Relaxed structures from a DFT study of Co on Ge's site at the 90° Shockley partial in Ge (Fd-3m)

They can include metastable forms and reference structures, such as a clean host or a free molecule. Learned potentials proposed many of the starting structures, and made any amorphous part.

The defect in the dipole's cell (CoGe575, net moment 0.8 μB), relaxed in r2SCAN:
576
Lattice="19.6782 -19.7375 0.0104 21.9969 19.7375 -0.0297 0 0 16.0607" pbc="T T T"
Ge 20.499 -16.855 0.024
Ge 22.783 -16.017 0.019
Ge 15.722 -13.579 0.018
Ge 22.694 -13.555 0.011
Ge 18.042 -12.745 0.017
Ge 24.976 -12.686 0.005
Ge 11.008 -10.305 0.019
Ge 18.016 -10.275 0.011
Ge 24.955 -10.239 -0.001
Ge 20.339 -9.453 0.006
Ge 20.375 -6.987 0.004
Ge 15.731 -6.16 0.001
Ge 22.701 -6.162 -0.003
Ge 8.614 -6.147 0.012
Ge 29.603 -6.142 -0.002
Ge 36.293 -3.77 0.01
Ge 8.529 -3.67 0.002
Ge 15.836 -3.689 0.001
Ge 22.814 -3.698 -0.004
Ge 3.827 -2.879 0.028
Ge 18.209 -2.878 -0.003
Ge 18.528 -0.424 0.005
Ge 38.244 -0.438 0.013
Ge 35.884 0.337 0.02
Ge 1.123 0.414 0.046
Ge 35.494 2.8 0.02
Ge 7.673 2.919 -0.003
Ge 21.158 2.871 -0.004
Ge 14.359 3.022 0.014
Ge 30.636 3.566 0.036
Ge 23.506 3.698 -0.007
Ge 37.802 3.688 0.004
Ge 16.662 3.769 -0.001
Ge 30.656 6.072 0.015
Ge 16.721 6.208 0.003
Ge 23.614 6.161 -0.005
Ge 32.999 6.925 -0.003
Ge 19.028 7.009 -0.004
Ge 25.957 6.969 -0.003
Ge 25.985 9.439 -0.003
Ge 19.047 9.458 0.002
Ge 14.453 10.271 0.018
Ge 21.351 10.282 -0.006
Ge 28.319 10.252 0.01
Ge 21.312 12.742 -0.003
Ge 28.292 12.733 -0.001
Ge 16.706 13.528 0.001
Ge 23.62 13.562 -0.006
Ge 23.518 16.024 -0.003
Ge 18.875 16.839 0.006
Ge 31.94 -2.652 0.102
Ge 3.49 -0.414 0.091
Ge 7.95 0.449 0.076
Ge 14.417 12.708 0.053
Ge 13.926 0.644 0.273
Co 32.75 -0.524 0.619
Ge 11.605 0.651 1.305
Ge 11.042 3.004 1.841
Ge 12.198 -6.087 1.945
Ge 12.234 -3.58 1.877
Ge 28.949 -0.485 1.919
Ge 24.361 0.401 1.92
Ge 8.717 7.075 1.935
Ge 17.033 -16.858 2.032
Ge 19.33 -16.019 2.032
Ge 19.229 -13.559 2.022
Ge 26.124 -13.522 1.998
Ge 14.506 -12.794 2.025
Ge 21.533 -12.733 2.016
Ge 14.503 -10.298 2.013
Ge 21.502 -10.273 2.01
Ge 28.379 -10.237 1.975
Ge 16.84 -9.462 2.021
Ge 30.692 -9.476 1.993
Ge 9.84 -9.444 2.027
Ge 23.806 -9.438 2.007
Ge 30.686 -7.053 1.993
Ge 16.877 -6.982 2.021
Ge 23.839 -6.985 2.003
Ge 9.845 -6.932 2.015
Ge 19.222 -6.168 2.013
Ge 26.15 -6.167 1.991
Ge 5.033 -3.691 2.04
Ge 19.333 -3.699 2.016
Ge 26.253 -3.717 1.988
Ge 21.683 -2.873 2
Ge 28.569 -2.923 2.002
Ge 7.355 -2.828 2.047
Ge 14.678 -2.817 1.986
Ge 34.665 -0.593 1.98
Ge 21.983 -0.418 1.981
Ge 17.493 0.424 2.034
Ge 39.352 0.414 2.006
Ge 4.262 2.888 2.02
Ge 17.721 2.884 2.011
Ge 24.669 2.857 1.985
Ge 34.183 3.537 2.013
Ge 27.065 3.633 1.977
Ge 20.043 3.705 2.004
Ge 6.508 3.771 1.982
Ge 13.272 3.901 1.994
Ge 27.134 6.117 1.99
Ge 34.167 6.052 2.004
Ge 20.148 6.164 2.003
Ge 13.298 6.308 2.006
Ge 29.497 6.907 2.035
Ge 15.607 7.043 2.009
Ge 22.469 6.993 2
Ge 29.511 9.415 2.015
Ge 15.606 9.474 2.02
Ge 22.501 9.457 2.004
Ge 17.903 10.285 2.008
Ge 24.823 10.277 2.002
Ge 17.859 12.731 2.011
Ge 24.795 12.745 2.004
Ge 20.15 13.558 2.007
Ge 27.117 13.576 2.006
Ge 20.043 16.01 2.005
Ge 22.326 16.847 2.002
Ge 22.005 19.31 2.012
Ge 32.949 -6.193 2.066
Ge 32.913 -3.738 2.093
Ge 35.211 -2.977 2.051
Ge 15.179 -0.384 2.083
Ge 4.666 0.434 2.096
Ge 31.775 2.673 2.06
Ge 7.081 -0.356 2.201
Ge 31.357 0.167 2.281
Ge 11.74 -0.356 3.608
Ge 11.13 -2.766 3.911
Ge 25.405 -0.428 3.95
Ge 27.742 0.356 3.88
Ge 35.839 0.366 3.918
Ge 9.887 3.857 3.862
Ge 9.872 6.283 3.919
Ge 20.506 -16.851 4.039
Ge 22.787 -16.012 4.037
Ge 15.731 -13.578 4.028
Ge 22.687 -13.558 4.025
Ge 18.05 -12.747 4.028
Ge 24.976 -12.727 4.016
Ge 11.006 -10.31 4.031
Ge 18.024 -10.279 4.023
Ge 24.94 -10.281 4.011
Ge 20.345 -9.457 4.018
Ge 27.233 -9.46 3.992
Ge 13.334 -9.433 4.012
Ge 20.382 -6.993 4.014
Ge 27.24 -7.032 4
Ge 13.351 -6.927 3.988
Ge 29.549 -6.295 4.001
Ge 22.703 -6.162 4.008
Ge 8.683 -6.06 4.033
Ge 15.713 -6.132 4.026
Ge 29.582 -3.89 4.005
Ge 22.815 -3.703 4.002
Ge 15.79 -3.648 4.032
Ge 8.669 -3.536 4.027
Ge 3.799 -2.888 4.038
Ge 18.185 -2.862 4.024
Ge 25.14 -2.882 3.988
Ge 3.469 -0.423 4.045
Ge 38.219 -0.433 3.992
Ge 1.139 0.421 4.026
Ge 20.88 0.415 4.021
Ge 28.188 2.792 4.013
Ge 35.498 2.829 4.003
Ge 14.294 2.911 3.978
Ge 21.17 2.872 4.007
Ge 7.62 3.019 4.016
Ge 16.606 3.715 4.013
Ge 23.52 3.695 3.991
Ge 37.814 3.691 4.005
Ge 16.698 6.171 4.014
Ge 23.625 6.164 4.001
Ge 32.999 6.916 4.015
Ge 19.01 6.985 4.009
Ge 25.971 6.974 3.993
Ge 12.16 7.08 4.009
Ge 19.036 9.439 4.01
Ge 12.151 9.502 4.012
Ge 26.004 9.455 4.002
Ge 14.458 10.278 4.024
Ge 21.341 10.27 4.012
Ge 28.343 10.288 4.011
Ge 14.43 12.71 4.04
Ge 21.304 12.729 4.013
Ge 28.339 12.787 4.007
Ge 16.719 13.524 4.033
Ge 23.608 13.553 4.01
Ge 23.5 16.012 4.008
Ge 18.899 16.845 4.018
Ge 36.329 -3.776 4.056
Ge 18.506 -0.407 4.08
Ge 14.035 0.447 4.062
Ge 30.643 3.506 4.101
Ge 30.659 6.033 4.059
Ge 31.811 -2.986 4.173
Ge 8.046 0.629 4.304
Ge 31.271 -0.627 4.693
Ge 10.357 0.64 5.344
Ge 28.954 -0.637 5.734
Ge 10.922 2.983 5.87
Ge 17.018 -16.862 6.05
Ge 19.321 -16.028 6.048
Ge 19.223 -13.566 6.041
Ge 26.121 -13.509 6.039
Ge 14.552 -12.744 6.035
Ge 21.527 -12.742 6.035
Ge 14.526 -10.265 6.018
Ge 21.492 -10.282 6.029
Ge 28.385 -10.255 5.996
Ge 23.796 -9.455 6.018
Ge 30.685 -9.455 6.03
Ge 9.838 -9.45 6.039
Ge 16.859 -9.447 6.027
Ge 16.892 -6.977 6.022
Ge 23.82 -7.005 6.018
Ge 30.681 -7.033 6.034
Ge 9.843 -6.943 6.037
Ge 19.234 -6.166 6.02
Ge 26.126 -6.199 6.007
Ge 12.191 -6.094 6.011
Ge 26.194 -3.761 6.006
Ge 5.014 -3.712 6.035
Ge 19.347 -3.702 6.017
Ge 12.221 -3.589 5.986
Ge 28.497 -3.013 5.986
Ge 21.696 -2.873 6.01
Ge 35.178 -2.92 6.043
Ge 7.317 -2.823 6.024
Ge 22.004 -0.42 6.014
Ge 34.929 -0.447 6.006
Ge 24.346 0.416 5.978
Ge 39.375 0.413 5.989
Ge 4.266 2.899 6.035
Ge 17.706 2.878 6.023
Ge 24.648 2.871 6.006
Ge 13.232 3.746 5.994
Ge 20.039 3.697 6.011
Ge 27.023 3.674 5.996
Ge 34.315 3.662 6.037
Ge 6.518 3.792 6.045
Ge 27.117 6.145 6.009
Ge 34.23 6.137 6.021
Ge 13.266 6.194 6.001
Ge 20.145 6.161 6.015
Ge 29.475 6.938 6.032
Ge 8.731 7.049 5.955
Ge 15.571 7.002 6.018
Ge 22.47 6.982 6.01
Ge 15.588 9.447 6.029
Ge 22.5 9.446 6.015
Ge 29.502 9.434 6.02
Ge 17.897 10.247 6.021
Ge 24.823 10.263 6.012
Ge 17.868 12.689 6.023
Ge 24.789 12.732 6.013
Ge 20.149 13.554 6.021
Ge 27.109 13.558 6.014
Ge 20.057 16.013 6.024
Ge 22.341 16.849 6.022
Ge 22.051 19.319 6.013
Ge 32.982 -6.258 6.077
Ge 32.956 -3.838 6.129
Ge 14.633 -2.815 6.066
Ge 6.799 -0.384 6.134
Ge 4.494 0.43 6.079
Ge 17.323 0.431 6.089
Ge 31.997 2.78 6.128
Ge 14.896 -0.345 6.2
Ge 32.638 0.373 6.43
Ge 10.226 -0.39 7.624
Ge 27.94 0.341 7.817
Ge 10.851 -2.804 7.918
Ge 25.52 -0.43 7.938
Ge 9.888 3.842 7.912
Ge 22.692 -13.559 8.043
Ge 18.05 -12.739 8.049
Ge 24.972 -12.693 8.037
Ge 11.007 -10.302 8.05
Ge 18.019 -10.27 8.042
Ge 24.947 -10.249 8.031
Ge 13.343 -9.457 8.028
Ge 20.342 -9.45 8.037
Ge 27.249 -9.43 8.003
Ge 13.378 -6.968 8.003
Ge 20.375 -6.985 8.035
Ge 27.27 -6.989 8.016
Ge 15.732 -6.16 8.031
Ge 22.7 -6.162 8.026
Ge 29.578 -6.188 8.036
Ge 8.613 -6.147 8.042
Ge 36.321 -3.795 8.025
Ge 8.527 -3.67 8.033
Ge 15.836 -3.688 8.031
Ge 22.809 -3.698 8.025
Ge 29.611 -3.742 8.038
Ge 18.209 -2.878 8.025
Ge 25.141 -2.876 8.01
Ge 18.529 -0.423 8.03
Ge 38.342 -0.435 8.021
Ge 20.866 0.417 8.002
Ge 36.039 0.377 7.991
Ge 28.209 2.808 7.972
Ge 7.671 2.917 8.028
Ge 21.158 2.871 8.022
Ge 14.359 3.023 8.043
Ge 23.506 3.698 8.014
Ge 37.823 3.703 8.041
Ge 16.661 3.772 8.027
Ge 30.65 6.082 8.035
Ge 16.719 6.212 8.03
Ge 23.614 6.161 8.021
Ge 9.864 6.264 7.963
Ge 32.998 6.93 8.024
Ge 12.164 7.039 8.005
Ge 19.029 7.006 8.026
Ge 25.956 6.969 8.019
Ge 25.984 9.439 8.024
Ge 12.158 9.461 8.01
Ge 19.048 9.454 8.033
Ge 28.32 10.249 8.033
Ge 14.459 10.256 8.045
Ge 21.352 10.28 8.025
Ge 21.314 12.739 8.029
Ge 28.292 12.731 8.026
Ge 16.722 13.507 8.022
Ge 23.621 13.561 8.025
Ge 23.522 16.023 8.03
Ge 18.895 16.833 8.03
Ge 20.501 -16.856 8.059
Ge 22.784 -16.019 8.052
Ge 15.731 -13.567 8.051
Ge 3.829 -2.88 8.061
Ge 3.494 -0.415 8.13
Ge 1.131 0.413 8.092
Ge 7.946 0.448 8.108
Ge 35.52 2.816 8.052
Ge 30.622 3.581 8.051
Ge 14.433 12.687 8.076
Ge 31.924 -2.986 8.169
Ge 13.927 0.643 8.303
Ge 32.492 -0.648 8.699
Ge 11.606 0.65 9.335
Ge 34.778 -0.636 9.809
Ge 12.235 -3.579 9.907
Ge 24.336 0.406 9.948
Ge 11.043 3.003 9.872
Ge 26.122 -13.526 10.029
Ge 21.531 -12.735 10.048
Ge 14.499 -10.303 10.044
Ge 21.499 -10.275 10.041
Ge 28.375 -10.247 10.008
Ge 30.69 -9.492 10.025
Ge 23.803 -9.439 10.039
Ge 30.68 -7.074 10.029
Ge 23.833 -6.986 10.035
Ge 9.844 -6.931 10.045
Ge 19.219 -6.17 10.044
Ge 26.143 -6.167 10.024
Ge 12.198 -6.086 9.976
Ge 19.329 -3.7 10.046
Ge 26.237 -3.713 10.022
Ge 21.678 -2.875 10.03
Ge 14.68 -2.816 10.016
Ge 21.968 -0.418 10.008
Ge 28.788 -0.446 9.952
Ge 17.722 2.886 10.04
Ge 24.658 2.86 10.012
Ge 34.164 3.52 10.044
Ge 27.05 3.645 10.003
Ge 20.046 3.704 10.034
Ge 6.508 3.768 10.014
Ge 13.273 3.9 10.025
Ge 34.154 6.044 10.031
Ge 27.128 6.126 10.018
Ge 20.149 6.163 10.035
Ge 13.299 6.306 10.037
Ge 15.609 7.041 10.042
Ge 22.47 6.991 10.031
Ge 8.715 7.068 9.966
Ge 29.508 9.42 10.042
Ge 22.501 9.455 10.035
Ge 17.905 10.281 10.04
Ge 24.824 10.274 10.032
Ge 17.863 12.726 10.045
Ge 24.795 12.743 10.037
Ge 20.152 13.556 10.039
Ge 27.117 13.573 10.036
Ge 20.046 16.009 10.039
Ge 22.328 16.845 10.036
Ge 17.034 -16.86 10.071
Ge 19.331 -16.021 10.067
Ge 19.227 -13.561 10.055
Ge 14.498 -12.801 10.056
Ge 16.837 -9.466 10.051
Ge 9.839 -9.442 10.058
Ge 16.875 -6.984 10.052
Ge 32.971 -6.286 10.12
Ge 5.033 -3.693 10.073
Ge 35.217 -3.027 10.052
Ge 28.549 -2.911 10.054
Ge 7.355 -2.829 10.079
Ge 15.183 -0.383 10.112
Ge 4.664 0.432 10.136
Ge 17.499 0.426 10.062
Ge 39.347 0.411 10.061
Ge 31.699 2.763 10.13
Ge 4.262 2.885 10.053
Ge 29.49 6.915 10.06
Ge 15.609 9.471 10.055
Ge 22.003 19.308 10.059
Ge 32.95 -3.867 10.175
Ge 7.08 -0.358 10.236
Ge 31.079 0.357 10.385
Ge 11.743 -0.356 11.639
Ge 11.131 -2.766 11.942
Ge 35.698 0.325 11.946
Ge 27.652 0.385 11.935
Ge 9.888 3.855 11.893
Ge 24.974 -12.729 12.047
Ge 24.936 -10.284 12.042
Ge 20.338 -9.463 12.049
Ge 27.229 -9.465 12.022
Ge 13.331 -9.436 12.043
Ge 20.375 -6.998 12.046
Ge 27.232 -7.037 12.03
Ge 13.35 -6.929 12.018
Ge 29.542 -6.304 12.031
Ge 22.695 -6.166 12.04
Ge 29.569 -3.899 12.04
Ge 22.803 -3.707 12.034
Ge 25.124 -2.883 12.025
Ge 25.344 -0.425 11.995
Ge 38.132 -0.443 12.011
Ge 28.155 2.814 12.048
Ge 35.463 2.802 12.036
Ge 14.296 2.911 12.009
Ge 21.17 2.871 12.04
Ge 7.622 3.017 12.047
Ge 16.609 3.715 12.044
Ge 23.52 3.695 12.027
Ge 37.789 3.67 12.035
Ge 16.7 6.17 12.047
Ge 23.626 6.164 12.033
Ge 9.872 6.28 11.951
Ge 32.991 6.912 12.048
Ge 19.011 6.986 12.041
Ge 25.972 6.974 12.029
Ge 12.161 7.075 12.041
Ge 19.035 9.441 12.046
Ge 12.152 9.495 12.046
Ge 26.004 9.455 12.035
Ge 21.341 10.27 12.044
Ge 28.343 10.287 12.044
Ge 21.302 12.73 12.048
Ge 28.34 12.786 12.039
Ge 23.607 13.552 12.043
Ge 23.497 16.012 12.044
Ge 18.89 16.847 12.046
Ge 20.504 -16.854 12.075
Ge 22.785 -16.014 12.069
Ge 15.715 -13.596 12.06
Ge 22.685 -13.561 12.056
Ge 18.037 -12.759 12.059
Ge 11.004 -10.313 12.062
Ge 18.016 -10.289 12.054
Ge 8.684 -6.06 12.064
Ge 15.712 -6.133 12.057
Ge 36.322 -3.772 12.089
Ge 15.79 -3.649 12.063
Ge 8.671 -3.537 12.058
Ge 3.797 -2.89 12.071
Ge 18.185 -2.863 12.055
Ge 3.461 -0.425 12.084
Ge 18.507 -0.407 12.113
Ge 1.127 0.417 12.073
Ge 14.039 0.448 12.092
Ge 20.881 0.414 12.058
Ge 30.638 6.069 12.103
Ge 14.463 10.259 12.071
Ge 14.44 12.684 12.108
Ge 16.716 13.525 12.062
Ge 31.804 -3.016 12.188
Ge 30.595 3.563 12.169
Ge 8.05 0.628 12.335
Ge 31.229 -0.655 12.647
Ge 10.361 0.64 13.374
Ge 28.918 -0.645 13.724
Ge 10.924 2.983 13.902
Ge 14.517 -10.28 14.048
Ge 28.384 -10.253 14.026
Ge 23.793 -9.458 14.049
Ge 23.817 -7.009 14.049
Ge 26.122 -6.2 14.037
Ge 12.192 -6.094 14.042
Ge 26.186 -3.764 14.035
Ge 19.344 -3.705 14.05
Ge 12.222 -3.589 14.016
Ge 28.488 -3.02 14.022
Ge 21.693 -2.875 14.046
Ge 24.337 0.417 14.04
Ge 39.291 0.396 14.03
Ge 24.643 2.872 14.046
Ge 13.234 3.746 14.026
Ge 20.041 3.697 14.045
Ge 27.017 3.675 14.048
Ge 27.115 6.146 14.049
Ge 13.268 6.193 14.034
Ge 20.146 6.161 14.048
Ge 22.471 6.982 14.043
Ge 8.731 7.05 13.985
Ge 22.501 9.446 14.047
Ge 24.824 10.262 14.045
Ge 24.79 12.731 14.045
Ge 27.109 13.557 14.046
Ge 21.999 19.317 14.046
Ge 17 -16.872 14.079
Ge 19.307 -16.037 14.077
Ge 19.214 -13.574 14.071
Ge 26.121 -13.509 14.069
Ge 14.532 -12.765 14.065
Ge 21.521 -12.747 14.065
Ge 21.489 -10.287 14.06
Ge 9.838 -9.45 14.071
Ge 16.851 -9.457 14.058
Ge 30.684 -9.455 14.06
Ge 16.887 -6.983 14.053
Ge 30.679 -7.033 14.064
Ge 9.844 -6.943 14.067
Ge 19.229 -6.17 14.052
Ge 32.967 -6.234 14.118
Ge 5.015 -3.713 14.066
Ge 35.149 -2.932 14.069
Ge 7.318 -2.824 14.055
Ge 14.634 -2.815 14.096
Ge 34.767 -0.486 14.074
Ge 21.998 -0.421 14.059
Ge 4.499 0.43 14.108
Ge 17.324 0.43 14.122
Ge 4.268 2.899 14.065
Ge 17.708 2.877 14.055
Ge 34.265 3.615 14.071
Ge 6.519 3.793 14.076
Ge 34.206 6.104 14.052
Ge 29.47 6.95 14.082
Ge 15.574 6.997 14.056
Ge 15.59 9.44 14.074
Ge 29.5 9.441 14.06
Ge 17.893 10.257 14.055
Ge 17.858 12.703 14.063
Ge 20.142 13.559 14.054
Ge 20.043 16.02 14.06
Ge 22.329 16.851 14.054
Ge 32.909 -3.805 14.202
Ge 6.802 -0.385 14.164
Ge 14.898 -0.345 14.232
Ge 31.934 2.723 14.157
Ge 32.412 0.252 14.53
Ge 10.228 -0.39 15.653
Ge 10.853 -2.804 15.949
Ge 28.004 0.319 15.867
Ge 9.889 3.844 15.942
Ge 27.259 -9.411 16.032
Ge 13.377 -6.969 16.032
Ge 27.291 -6.964 16.042
Ge 29.695 -3.68 16.048
Ge 25.147 -2.876 16.044
Ge 25.56 -0.433 15.979
Ge 20.864 0.417 16.043
Ge 28.226 2.794 16.011
Ge 9.864 6.267 15.994
Ge 12.163 7.043 16.035
Ge 12.156 9.466 16.041
Ge 13.343 -9.459 16.058
